Relaxed surfaces of Ba3ZrNb5O12 (P4/nmm)

Miller indices refer to the conventional cell with roughly a = 6.0 Å, c = 16.7 Å. A slab's termination, or an adsorbate's site, needn't be the most stable one. Unless it was free, the lattice is the bulk crystal's, which may come from another functional.

A (001) slab (6 Ba, 10 Nb, 24 O and 2 Zr atoms), relaxed in r2SCAN with the first 20 atoms held:
42
Lattice="5.9165 0 0 0 5.9165 0 0 0 30.271" pbc="T T F"
O 1.479 1.479 6.69
Ba 4.437 1.479 6.832
Ba 1.479 4.437 6.832
O 4.437 4.437 6.79
Zr 1.479 1.479 8.735
O 2.991 2.991 8.725
O 5.883 2.991 8.725
Nb 4.437 4.437 8.747
O 2.991 5.883 8.725
O 5.883 5.883 8.725
O 1.479 1.479 10.809
O 4.437 4.437 10.75
Ba 4.437 1.479 10.89
Ba 1.479 4.437 10.89
O 0 0 12.817
O 2.958 0 12.817
O 0 2.958 12.817
O 2.958 2.958 12.817
Nb 1.479 1.479 12.947
Nb 4.437 4.437 12.942
O 4.437 1.479 14.936
Nb 2.961 2.961 14.936
Nb 5.914 2.961 14.936
O 1.479 4.437 14.936
Nb 2.961 5.914 14.936
Nb 5.914 5.914 14.936
Nb 1.479 1.479 16.903
Nb 4.437 4.437 16.916
O 0 0 17.051
O 2.959 0 17.051
O 0 2.959 17.051
O 2.959 2.959 17.051
Ba 4.437 1.479 19.042
Ba 1.479 4.437 19.042
O 1.479 1.479 19.079
O 4.437 4.437 19.103
Nb 1.479 1.479 20.929
Zr 4.437 4.437 21.028
O 0.049 0.049 21.068
O 2.909 0.049 21.068
O 0.049 2.909 21.068
O 2.909 2.909 21.068

A (001) slab with H added as an adsorbate (12 Ba, 1 H, 20 Nb, 48 O and 4 Zr atoms), relaxed in r2SCAN with the first 40 atoms held:
85
Lattice="5.9165 5.9165 0 -5.9165 5.9165 0 0 0 30.271" pbc="T T F"
O 1.479 1.479 6.69
O 1.479 7.396 6.69
Ba -1.479 1.479 6.832
Ba -4.437 4.437 6.832
O -1.479 4.437 6.79
Ba 1.479 4.437 6.832
O 4.437 4.437 6.79
Ba -1.479 7.396 6.832
Zr 1.479 1.479 8.735
O -2.925 2.991 8.725
O -0.033 2.991 8.725
O 2.991 2.991 8.725
Nb -1.479 4.437 8.747
Nb 4.437 4.437 8.747
O -2.925 5.883 8.725
O -0.033 5.883 8.725
O 2.991 5.883 8.725
O 5.883 5.883 8.725
Zr 1.479 7.396 8.735
O -0.033 8.908 8.725
O 1.479 1.479 10.809
O -1.479 4.437 10.75
O 4.437 4.437 10.75
O 1.479 7.396 10.809
Ba -1.479 1.479 10.89
Ba -4.437 4.437 10.89
Ba 1.479 4.437 10.89
Ba -1.479 7.396 10.89
O 0 0 12.817
O -2.958 2.958 12.817
O 0 2.958 12.817
O 2.958 2.958 12.817
O -2.958 5.917 12.817
O 0 5.917 12.817
O 2.958 5.917 12.817
O 0 8.875 12.817
Nb 1.479 1.479 12.947
Nb -1.479 4.437 12.942
Nb 4.437 4.437 12.942
Nb 1.479 7.396 12.947
Nb 0.001 0.001 14.939
O -1.479 1.479 14.932
Nb -2.955 2.962 14.938
Nb 0 2.959 14.937
Nb 2.958 2.959 14.937
O -4.437 4.438 14.932
O 1.479 4.438 14.933
Nb -2.959 5.918 14.939
Nb -0.002 5.915 14.94
Nb 2.96 5.915 14.94
O -1.48 7.396 14.932
Nb -0.003 8.878 14.938
Nb -1.473 4.434 16.925
Nb 4.431 4.434 16.925
Nb -4.437 7.385 16.938
Nb 1.479 7.404 16.91
O -2.955 2.961 17.045
O 0.005 2.956 17.047
O 2.954 2.956 17.047
O 0.001 5.918 17.049
O 2.957 5.918 17.049
O -0.003 8.878 17.045
O -2.953 5.913 17.051
O 5.911 5.913 17.051
Ba -1.427 1.503 19.072
O -1.433 4.39 19.098
Ba 1.479 4.432 19.051
Ba -4.437 4.523 19.085
O -4.437 7.368 19.094
Ba -1.532 7.419 19.072
O 1.479 7.397 19.074
O -1.525 10.307 19.098
Nb 1.479 7.421 20.919
Zr -1.522 4.527 21.034
Zr 4.481 4.527 21.034
O -2.936 5.91 20.971
O 5.894 5.91 20.971
Nb 1.479 1.627 21.125
O 0.065 2.89 21.113
O 0.063 5.953 21.054
O 2.896 5.953 21.054
O -3.023 8.806 21.113
O 0.056 8.796 21.063
O 2.902 8.796 21.063
H -4.437 7.027 22.87

A (001) slab with H added as an adsorbate (12 Ba, 1 H, 20 Nb, 48 O and 4 Zr atoms), relaxed in r2SCAN with the first 44 atoms held:
85
Lattice="5.9165 5.9165 0 -5.9165 5.9165 0 0 0 30.271" pbc="T T F"
O 0.048 0.048 6.696
O 0.048 2.91 6.696
O 2.91 2.91 6.696
Zr -1.479 4.437 6.737
Zr 4.437 4.437 6.737
O -3.006 5.965 6.696
O 0.048 5.965 6.696
O 2.91 5.965 6.696
O 0.048 8.827 6.696
O 2.91 8.827 6.696
Nb 1.479 1.479 6.83
Nb 1.479 7.396 6.83
Ba -1.479 1.479 8.722
O 1.479 1.479 8.682
Ba -4.437 4.437 8.722
O -1.479 4.437 8.665
Ba 1.479 4.437 8.722
O 4.437 4.437 8.665
Ba -1.479 7.396 8.722
O 1.479 7.396 8.682
O 0 0 10.721
O -2.958 2.958 10.721
O 0 2.958 10.721
O 2.958 2.958 10.721
O -2.958 5.916 10.721
O 0 5.916 10.721
O 2.958 5.916 10.721
O 0 8.875 10.721
Nb 1.479 1.479 10.845
Nb 1.479 7.396 10.845
Nb -1.479 4.437 10.85
Nb 4.437 4.437 10.85
Nb 0 0 12.837
O -1.479 1.479 12.837
Nb -2.958 2.958 12.837
Nb 0 2.958 12.837
Nb 2.958 2.958 12.837
O -4.437 4.437 12.837
O 1.479 4.437 12.837
Nb -2.958 5.917 12.837
Nb 0 5.917 12.837
Nb 2.958 5.917 12.837
O -1.479 7.396 12.837
Nb 0 8.875 12.837
Nb 1.48 1.48 14.842
Nb -1.475 4.441 14.838
Nb 4.439 4.439 14.843
Nb 1.475 7.391 14.837
O 0.001 0.001 14.947
O 0 5.916 14.939
O -2.958 2.958 14.959
O 0.001 2.959 14.951
O 2.96 2.96 14.955
O -2.958 5.917 14.951
O 2.958 5.915 14.951
O -0.001 8.875 14.951
Ba 1.485 4.424 16.901
O 1.427 7.343 16.945
Ba -1.492 7.402 16.901
Ba 4.446 7.375 16.891
Ba 1.459 10.363 16.891
O 1.473 1.473 16.964
O -1.419 4.498 17.002
O 4.457 4.457 17.027
O -2.922 2.994 18.816
O -0.04 2.995 19.033
O 3.001 3.001 18.982
Nb -1.503 4.413 19.007
O -2.921 5.877 19.033
O 2.993 5.877 19.039
Zr 1.473 7.39 19.024
O -0.04 8.909 19.039
Zr 1.484 1.484 19.077
Nb 4.41 4.41 19.066
O 5.882 5.882 19.074
O -0.042 5.875 19.185
O -1.673 4.244 20.906
O 4.425 4.425 20.99
Ba 4.383 7.401 20.975
O 1.718 7.635 21
Ba 1.484 10.3 20.975
O 1.537 1.537 21.09
Ba 1.366 4.463 21.149
Ba -1.454 7.282 21.149
H -0.065 5.852 22.834

A (001) slab with N added as an adsorbate (12 Ba, 1 N, 20 Nb, 48 O and 4 Zr atoms), relaxed in r2SCAN with the first 40 atoms held:
85
Lattice="5.9165 5.9165 0 -5.9165 5.9165 0 0 0 30.271" pbc="T T F"
O 1.479 1.479 6.69
O 1.479 7.396 6.69
Ba -1.479 1.479 6.832
Ba -4.437 4.437 6.832
O -1.479 4.437 6.79
Ba 1.479 4.437 6.832
O 4.437 4.437 6.79
Ba -1.479 7.396 6.832
Zr 1.479 1.479 8.735
O -2.925 2.991 8.725
O -0.033 2.991 8.725
O 2.991 2.991 8.725
Nb -1.479 4.437 8.747
Nb 4.437 4.437 8.747
O -2.925 5.883 8.725
O -0.033 5.883 8.725
O 2.991 5.883 8.725
O 5.883 5.883 8.725
Zr 1.479 7.396 8.735
O -0.033 8.908 8.725
O 1.479 1.479 10.809
O -1.479 4.437 10.75
O 4.437 4.437 10.75
O 1.479 7.396 10.809
Ba -1.479 1.479 10.89
Ba -4.437 4.437 10.89
Ba 1.479 4.437 10.89
Ba -1.479 7.396 10.89
O 0 0 12.817
O -2.958 2.958 12.817
O 0 2.958 12.817
O 2.958 2.958 12.817
O -2.958 5.917 12.817
O 0 5.917 12.817
O 2.958 5.917 12.817
O 0 8.875 12.817
Nb 1.479 1.479 12.947
Nb -1.479 4.437 12.942
Nb 4.437 4.437 12.942
Nb 1.479 7.396 12.947
O -1.48 1.479 14.927
Nb -0.007 2.965 14.936
Nb 2.965 2.965 14.936
O -4.437 4.437 14.927
O 1.479 4.438 14.927
Nb -2.951 5.91 14.936
Nb 5.91 5.91 14.936
O -1.479 7.396 14.927
Nb -2.954 2.962 14.959
Nb -0.004 5.912 14.959
Nb 2.962 5.912 14.959
Nb -0.004 8.879 14.959
O 0 0 17.031
Nb 1.479 1.479 17.013
O -2.957 2.96 17.044
O 0 2.958 17.031
O 2.958 2.958 17.031
Nb -1.479 4.437 16.994
Nb 4.437 4.437 16.994
O -2.958 5.916 17.031
O -0.002 5.915 17.044
O 2.96 5.915 17.044
Nb 1.479 7.396 16.965
O -0.002 8.876 17.044
O 1.479 1.479 18.919
O -1.479 4.437 19.109
O 4.437 4.437 19.109
O 1.479 7.396 19.075
Ba -1.331 1.479 19.311
Ba 1.479 4.289 19.311
Ba -4.437 4.585 19.311
Ba -1.627 7.396 19.311
Nb 1.479 7.396 20.928
O -0.031 2.989 21.129
O 2.989 2.989 21.129
Zr -1.479 4.437 21.12
Zr 4.437 4.437 21.12
O -2.927 5.886 21.129
O 5.886 5.886 21.129
O 0.07 5.987 21.06
O 2.888 5.987 21.06
O 0.07 8.805 21.06
O 2.888 8.805 21.06
Nb 1.479 1.479 21.67
N 1.479 1.479 23.344

A (001) slab (12 Ba, 20 Nb, 48 O and 4 Zr atoms), relaxed in r2SCAN with the first 40 atoms held:
84
Lattice="5.9165 5.9165 0 -5.9165 5.9165 0 0 0 30.271" pbc="T T F"
O 1.479 1.479 6.69
O 1.479 7.396 6.69
Ba -1.479 1.479 6.832
Ba -4.437 4.437 6.832
O -1.479 4.437 6.79
Ba 1.479 4.437 6.832
O 4.437 4.437 6.79
Ba -1.479 7.396 6.832
Zr 1.479 1.479 8.735
O -2.925 2.991 8.725
O -0.033 2.991 8.725
O 2.991 2.991 8.725
Nb -1.479 4.437 8.747
Nb 4.437 4.437 8.747
O -2.925 5.883 8.725
O -0.033 5.883 8.725
O 2.991 5.883 8.725
O 5.883 5.883 8.725
Zr 1.479 7.396 8.735
O -0.033 8.908 8.725
O 1.479 1.479 10.809
O -1.479 4.437 10.75
O 4.437 4.437 10.75
O 1.479 7.396 10.809
Ba -1.479 1.479 10.89
Ba -4.437 4.437 10.89
Ba 1.479 4.437 10.89
Ba -1.479 7.396 10.89
O 0 0 12.817
O -2.958 2.958 12.817
O 0 2.958 12.817
O 2.958 2.958 12.817
O -2.958 5.917 12.817
O 0 5.917 12.817
O 2.958 5.917 12.817
O 0 8.875 12.817
Nb 1.479 1.479 12.947
Nb -1.479 4.437 12.942
Nb 4.437 4.437 12.942
Nb 1.479 7.396 12.947
O -1.479 1.479 14.938
Nb -2.956 2.961 14.935
Nb -0.002 2.961 14.935
Nb 2.961 2.961 14.935
O -4.437 4.437 14.938
O 1.479 4.437 14.938
Nb -2.956 5.914 14.935
Nb -0.002 5.914 14.935
Nb 2.961 5.914 14.935
Nb 5.914 5.914 14.935
O -1.479 7.396 14.938
Nb -0.002 8.877 14.935
Nb 1.479 1.479 16.904
Nb -1.479 4.437 16.916
Nb 4.437 4.437 16.916
Nb 1.479 7.396 16.904
O 0 0 17.05
O -2.958 2.959 17.05
O 0 2.959 17.05
O 2.959 2.959 17.05
O -2.958 5.916 17.05
O 0 5.916 17.05
O 2.959 5.916 17.05
O 0 8.875 17.05
Ba -1.479 1.479 19.03
Ba -4.437 4.437 19.03
Ba 1.479 4.437 19.03
Ba -1.479 7.396 19.03
O 1.479 1.479 19.078
O -1.479 4.437 19.101
O 4.437 4.437 19.101
O 1.479 7.396 19.078
Nb 1.479 1.479 20.929
Nb 1.479 7.396 20.929
Zr -1.479 4.437 21.026
Zr 4.437 4.437 21.026
O 0.049 0.049 21.067
O 0.049 2.909 21.067
O 2.909 2.909 21.067
O -3.008 5.966 21.067
O 0.049 5.966 21.066
O 2.909 5.966 21.066
O 0.049 8.825 21.066
O 2.909 8.825 21.066

A (111) slab (18 Ba, 30 Nb, 72 O and 6 Zr atoms), relaxed in r2SCAN with the first 49 atoms held:
126
Lattice="8.3672 0 0 4.1836 16.9788 0 0 0 27.4963" pbc="T T F"
O 4.184 1.342 11.472
O 8.367 1.4 11.487
Ba 6.275 9.832 11.472
Ba 10.459 9.832 11.472
O 2.092 3.346 11.982
O 6.276 3.346 11.982
Nb 4.184 3.466 12.012
Nb 8.367 3.471 12.014
O 4.184 11.92 11.955
O 8.367 11.897 12.046
Nb 2.092 5.397 12.503
Nb 6.275 5.397 12.503
Ba 6.275 13.886 12.503
Ba 10.459 13.886 12.503
Nb 4.184 7.323 12.993
Nb 8.367 7.328 12.994
O 2.092 7.448 13.025
O 6.275 7.448 13.025
O 8.367 15.875 12.96
O 4.184 15.852 13.052
Ba 2.092 0.962 13.534
Ba 6.275 0.962 13.534
O 4.184 9.394 13.52
O 8.367 9.451 13.534
O 4.184 2.83 14.009
O 8.367 2.83 14.009
Nb 8.367 11.346 14.016
Zr 4.184 11.353 14.018
O 6.323 11.393 14.028
O 10.412 11.393 14.028
O 2.092 4.881 14.531
Nb 4.184 4.881 14.531
O 6.275 4.881 14.531
Nb 8.367 4.881 14.531
O 8.367 13.316 14.517
O 4.184 13.425 14.544
O 6.228 15.348 15.033
O 10.506 15.348 15.033
Nb 4.184 15.396 15.045
Zr 8.367 15.389 15.044
O 4.184 6.933 15.052
O 8.367 6.933 15.052
O 8.367 0.311 15.527
O 4.184 0.369 15.542
Ba 6.275 8.801 15.527
Ba 10.459 8.801 15.527
O 2.092 2.315 16.036
O 6.275 2.315 16.036
O 8.367 10.89 16.009
O 2.101 4.558 7.63
O 6.266 4.558 7.63
Nb 4.184 4.685 7.993
Nb 8.367 4.741 7.971
O 4.184 13.096 8.201
O 8.367 13.272 8.154
Nb 2.105 6.449 8.515
Nb 6.262 6.449 8.515
Ba 6.272 14.685 8.51
Ba 10.462 14.685 8.51
O 2.092 8.488 8.803
O 6.275 8.488 8.803
Nb 4.184 8.35 8.993
Nb 8.367 8.333 8.988
O 4.184 16.97 9.001
O 8.367 16.89 9.088
Ba 2.065 1.819 9.592
Ba 6.303 1.819 9.592
O 8.367 10.288 9.589
O 4.184 10.379 9.584
O 4.184 3.819 9.83
O 8.367 3.823 9.811
Zr 8.367 12.285 9.836
Nb 4.184 12.283 9.864
O 6.216 12.437 10.071
O 10.518 12.437 10.071
Nb 4.184 5.902 10.384
Nb 8.367 5.892 10.376
O 2.092 5.929 10.457
O 6.275 5.929 10.457
O 4.184 14.349 10.55
O 8.367 14.45 10.603
O 8.367 7.91 10.95
Zr 4.184 16.355 10.913
Nb 8.367 16.361 10.929
O 4.184 7.927 10.954
O 6.332 16.388 10.988
O 10.402 16.388 10.988
Nb 4.184 2.404 16.12
Nb 8.367 2.411 16.118
O 4.184 10.811 16.096
Ba 6.27 12.882 16.515
Ba 10.465 12.882 16.515
Nb 2.093 4.338 16.62
Nb 6.274 4.338 16.62
O 4.184 14.681 16.971
O 8.367 14.677 17.033
Nb 4.184 6.252 17.111
Nb 8.367 6.257 17.099
O 2.094 6.431 17.072
O 6.274 6.431 17.072
O 8.367 8.34 17.863
O 4.184 8.391 17.974
O 6.233 10.238 18
O 10.501 10.238 18
Nb 4.184 10.391 17.965
Zr 8.367 10.417 17.979
O 4.184 1.866 18.074
O 8.367 1.867 18.063
Ba 2.076 0.182 18.184
Ba 6.291 0.182 18.184
Nb 4.184 3.873 18.507
Nb 8.367 3.872 18.501
O 2.091 3.846 18.635
O 6.276 3.846 18.635
O 4.184 12.089 18.745
O 8.367 12.266 18.744
O 6.34 14.22 18.877
O 10.394 14.22 18.877
Zr 4.184 14.338 18.949
Nb 8.367 14.319 18.882
O 4.184 5.887 19.127
O 8.367 5.883 19.119
Ba 2.081 7.485 19.451
Ba 6.286 7.485 19.451
O 4.184 16.125 19.525
O 8.367 15.975 19.618

A (001) slab (6 Ba, 10 Nb, 24 O and 2 Zr atoms), relaxed in r2SCAN with the first 22 atoms held:
42
Lattice="5.9165 0 0 0 5.9165 0 0 0 30.271" pbc="T T F"
O 4.437 4.437 12
O 1.479 1.479 12.059
Ba 4.437 1.479 12.14
Ba 1.479 4.437 12.14
O 0 0 14.067
O 2.958 0 14.067
O 0 2.958 14.067
O 2.958 2.958 14.067
Nb 1.479 1.479 14.197
Nb 4.437 4.437 14.192
Nb 0 0 16.184
Nb 2.958 0 16.184
O 4.437 1.479 16.184
Nb 0 2.958 16.184
Nb 2.958 2.958 16.184
O 1.479 4.437 16.184
Nb 1.479 1.479 18.176
Nb 4.437 4.437 18.171
O 0 0 18.3
O 2.958 0 18.3
O 0 2.958 18.3
O 2.958 2.958 18.3
O 1.479 1.479 7.94
O 4.437 4.437 8.04
Ba 4.437 1.479 8.082
Ba 1.479 4.437 8.082
Zr 1.479 1.479 9.985
O 2.991 2.991 9.975
O 5.883 2.991 9.975
Nb 4.437 4.437 9.997
O 2.991 5.883 9.975
O 5.883 5.883 9.975
O 1.479 1.479 20.339
Ba 4.437 1.479 20.299
Ba 1.479 4.437 20.299
O 4.437 4.437 20.356
Nb 1.479 1.479 22.191
O 0.048 0.048 22.325
O 2.91 0.048 22.325
O 0.048 2.91 22.325
O 2.91 2.91 22.325
Zr 4.437 4.437 22.284

A (111) slab (18 Ba, 30 Nb, 72 O and 6 Zr atoms), relaxed in r2SCAN with the first 46 atoms held:
126
Lattice="8.3672 0 0 4.1836 16.9788 0 0 0 28.9423" pbc="T T F"
Nb 2.092 6.428 12.412
Nb 6.275 6.428 12.412
Ba 6.275 14.917 12.412
Ba 10.459 14.917 12.412
Nb 4.184 8.358 12.902
Nb 8.367 8.354 12.901
O 2.092 8.479 12.933
O 6.276 8.479 12.933
O 4.184 16.906 12.868
O 8.367 16.883 12.96
Ba 2.092 1.993 13.442
Ba 6.275 1.993 13.442
O 8.367 10.425 13.428
O 4.184 10.482 13.442
O 4.184 3.861 13.917
O 8.367 3.861 13.917
Nb 4.184 12.377 13.924
O 6.228 12.424 13.936
Zr 8.367 12.384 13.926
O 10.506 12.424 13.936
O 2.092 5.912 14.439
Nb 4.184 5.912 14.439
O 6.275 5.912 14.439
Nb 8.367 5.912 14.439
O 4.184 14.347 14.425
O 8.367 14.456 14.453
O 6.323 16.379 14.942
O 10.412 16.379 14.942
O 4.184 7.963 14.96
O 8.367 7.963 14.96
Zr 4.184 16.42 14.952
Nb 8.367 16.427 14.954
O 4.184 1.342 15.435
O 8.367 1.4 15.45
Ba 6.275 9.832 15.435
Ba 10.459 9.832 15.435
O 2.092 3.346 15.945
O 6.276 3.346 15.945
O 4.184 11.92 15.917
Nb 4.184 3.466 15.975
Nb 8.367 3.471 15.976
O 8.367 11.897 16.009
Nb 2.092 5.397 16.466
Nb 6.275 5.397 16.466
Ba 6.275 13.886 16.466
Ba 10.459 13.886 16.466
O 8.367 14.298 8.149
Ba 6.447 15.973 8.577
Ba 10.288 15.973 8.577
O 4.184 0.898 8.885
O 8.367 1.116 8.993
Ba 2.103 3.118 9.527
Ba 6.264 3.118 9.527
O 4.184 11.53 9.505
O 8.367 11.605 9.488
Nb 8.367 13.387 9.811
O 8.367 4.83 9.886
O 4.184 4.865 9.891
O 6.286 13.622 9.937
O 10.449 13.622 9.937
Zr 4.184 13.313 10.065
O 4.184 15.584 10.152
O 2.09 6.918 10.381
O 6.277 6.918 10.381
Nb 4.184 6.886 10.495
Nb 8.367 6.861 10.49
O 8.367 15.494 10.508
Nb 8.367 0.534 10.811
O 2.028 0.501 10.898
Zr 4.184 0.51 10.902
O 6.339 0.501 10.898
O 8.367 8.864 10.948
Ba 6.307 10.563 10.909
Ba 10.428 10.563 10.909
O 4.184 8.879 10.955
O 8.367 2.407 11.417
O 4.184 2.493 11.395
O 2.091 4.356 11.93
O 6.276 4.356 11.93
Nb 4.184 4.531 11.907
Nb 8.367 4.515 11.901
O 8.367 13.064 11.908
O 4.184 13.031 12.032
Nb 8.367 7.316 16.942
O 8.367 15.875 16.937
Nb 4.184 7.316 16.989
O 2.095 7.432 17.041
O 6.272 7.432 17.041
O 4.184 15.869 16.986
O 8.367 9.416 17.39
Ba 2.098 0.96 17.563
Ba 6.269 0.96 17.563
O 4.184 9.422 17.705
Zr 4.184 11.494 17.867
O 4.184 2.812 18.006
O 8.367 2.829 18.023
O 6.285 11.338 17.958
O 10.449 11.338 17.958
Nb 8.367 11.409 18.097
O 8.367 13.33 18.418
O 2.09 4.827 18.512
O 6.277 4.827 18.512
O 4.184 13.459 18.477
Nb 4.184 4.833 18.575
Nb 8.367 4.853 18.611
Nb 4.184 15.465 18.837
O 6.214 15.382 18.877
Zr 8.367 15.419 18.883
O 10.521 15.382 18.877
O 4.184 6.914 19.104
O 8.367 6.92 19.18
O 8.367 0.321 19.414
O 4.184 0.367 19.411
Ba 6.378 8.851 19.351
Ba 10.357 8.851 19.351
O 8.367 10.594 19.754
Nb 4.184 2.386 19.986
Nb 8.367 2.431 20.014
O 2.09 2.254 20.179
O 6.277 2.254 20.179
Nb 2.135 4.302 20.457
Nb 6.232 4.302 20.457
Nb 8.367 5.953 21.028
Nb 4.184 6.169 20.953
O 2.116 6.192 21.327
O 6.252 6.192 21.327

A (113) slab (24 Ba, 40 Nb, 96 O and 8 Zr atoms), relaxed in r2SCAN with the first 81 atoms held:
168
Lattice="8.3672 0 0 4.1836 20.6954 0 0 0 30.7776" pbc="T T F"
O 4.184 8.553 12.453
O 8.367 8.6 12.489
Ba 6.275 18.948 12.489
Ba 10.459 18.948 12.489
O 4.184 5.688 12.898
O 8.367 5.688 12.898
Zr 4.184 16.008 12.877
O 6.323 15.975 12.852
Nb 8.367 16.014 12.882
O 10.412 15.975 12.852
Nb 2.092 2.736 13.278
Nb 6.275 2.736 13.278
Ba 6.275 13.084 13.278
Ba 10.459 13.084 13.278
Zr 4.184 10.16 13.678
O 6.323 10.193 13.704
Nb 8.367 10.154 13.674
O 10.412 10.193 13.704
O 4.184 20.48 13.658
O 8.367 20.48 13.657
Ba 2.092 7.22 14.067
Ba 6.275 7.22 14.067
O 4.184 17.615 14.103
O 8.367 17.568 14.067
Nb 4.184 4.32 14.486
Nb 8.367 4.316 14.483
O 8.367 14.735 14.478
O 2.092 4.419 14.561
O 6.276 4.419 14.561
O 4.184 14.678 14.553
O 2.092 1.468 14.941
Nb 4.184 1.468 14.941
O 6.275 1.468 14.941
Nb 8.367 1.468 14.941
O 8.367 11.771 14.907
O 4.184 11.86 14.975
O 8.367 8.953 15.329
O 6.275 19.212 15.321
O 10.459 19.212 15.321
O 4.184 8.896 15.405
Nb 4.184 19.314 15.399
Nb 8.367 19.31 15.396
O 8.367 6.016 15.779
O 4.184 6.063 15.815
Ba 6.275 16.41 15.815
Ba 10.459 16.41 15.815
O 4.184 3.15 16.225
O 8.367 3.15 16.225
O 6.228 13.438 16.179
O 10.506 13.438 16.179
Nb 4.184 13.477 16.208
Zr 8.367 13.471 16.204
Nb 2.092 0.199 16.604
Nb 6.275 0.199 16.604
Ba 6.275 10.547 16.604
Ba 10.459 10.547 16.604
Nb 4.184 7.617 17
Zr 8.367 7.623 17.005
O 2.139 7.656 17.03
O 6.228 7.656 17.03
O 4.184 17.943 16.984
O 8.367 17.943 16.984
Ba 2.092 4.683 17.394
Ba 6.275 4.683 17.394
O 4.184 15.031 17.394
O 8.367 15.078 17.43
Nb 4.184 1.779 17.809
Nb 8.367 1.783 17.812
O 4.184 12.198 17.804
O 2.092 1.882 17.888
O 6.275 1.882 17.888
O 8.367 12.14 17.879
O 4.184 9.234 18.234
O 8.367 9.323 18.302
Nb 4.184 19.626 18.268
O 6.275 19.626 18.268
Nb 8.367 19.626 18.268
O 10.459 19.626 18.268
O 6.276 16.674 18.647
O 10.459 16.674 18.647
O 4.184 6.416 18.656
O 4.184 20.017 8.216
O 2.12 3.881 8.491
O 6.247 3.881 8.491
O 4.184 16.989 8.532
Nb 4.184 3.784 8.849
Nb 8.367 4.032 8.866
O 4.184 13.937 8.957
Ba 1.964 0.748 9.228
Ba 6.403 0.748 9.228
Nb 4.184 18.585 9.401
O 8.367 10.856 9.538
O 4.184 10.966 9.476
O 6.303 18.586 9.563
O 10.431 18.586 9.563
Zr 8.367 18.551 9.722
Ba 6.02 15.581 9.892
Ba 10.714 15.581 9.892
Nb 2.131 5.28 10.023
Nb 6.236 5.28 10.023
O 8.367 2.393 10.198
Nb 4.184 12.652 10.25
O 4.184 2.37 10.265
Zr 8.367 12.533 10.457
O 6.264 12.741 10.465
O 10.471 12.741 10.465
O 8.367 20.265 10.627
Ba 2.134 9.877 10.656
Ba 6.233 9.877 10.656
O 4.184 20.124 10.89
O 2.087 7.117 10.998
O 6.28 7.117 10.998
Nb 8.367 6.768 11.139
Nb 4.184 6.791 11.177
O 4.184 17.286 11.215
O 8.367 17.294 11.217
Nb 8.367 4.057 11.532
O 8.367 14.52 11.523
O 2.09 4.046 11.621
O 6.277 4.046 11.621
Nb 4.184 4.057 11.566
O 4.184 14.328 11.64
O 2.095 1.091 11.956
O 6.272 1.091 11.956
Nb 4.184 1.195 12.073
Nb 8.367 1.152 12.093
O 4.184 11.513 12.126
O 8.367 11.54 12.191
O 8.367 6.345 18.679
Nb 4.184 16.732 18.748
Nb 8.367 16.729 18.742
O 8.367 3.539 19.006
O 4.184 3.447 19.188
O 4.184 0.631 19.536
O 8.367 0.641 19.55
O 6.288 10.855 19.459
O 10.446 10.855 19.459
Zr 4.184 11.129 19.456
Nb 8.367 11.031 19.683
Ba 6.294 13.905 19.711
Ba 10.441 13.905 19.711
Ba 1.804 8.143 19.976
Ba 6.564 8.143 19.976
Nb 6.275 18.319 19.983
Nb 10.46 18.319 19.983
Zr 4.184 5.119 20.122
O 4.184 15.511 20.291
O 8.367 15.524 20.312
O 2.17 5.094 20.432
O 6.197 5.094 20.432
Nb 8.367 5.061 20.519
Ba 1.961 2.106 20.622
Ba 6.407 2.106 20.622
O 4.184 12.568 20.661
O 8.367 12.566 20.652
O 8.367 9.649 20.927
O 6.267 20.09 21.181
O 10.468 20.09 21.181
Nb 4.184 19.795 21.329
Nb 8.367 19.845 21.304
O 8.367 6.65 21.381
Nb 4.184 17.145 21.53
Nb 8.367 17.163 21.534
O 6.277 17.032 21.568
O 10.457 17.032 21.568
O 8.367 3.632 21.683
O 4.184 18.721 22.836
O 8.367 18.765 22.808
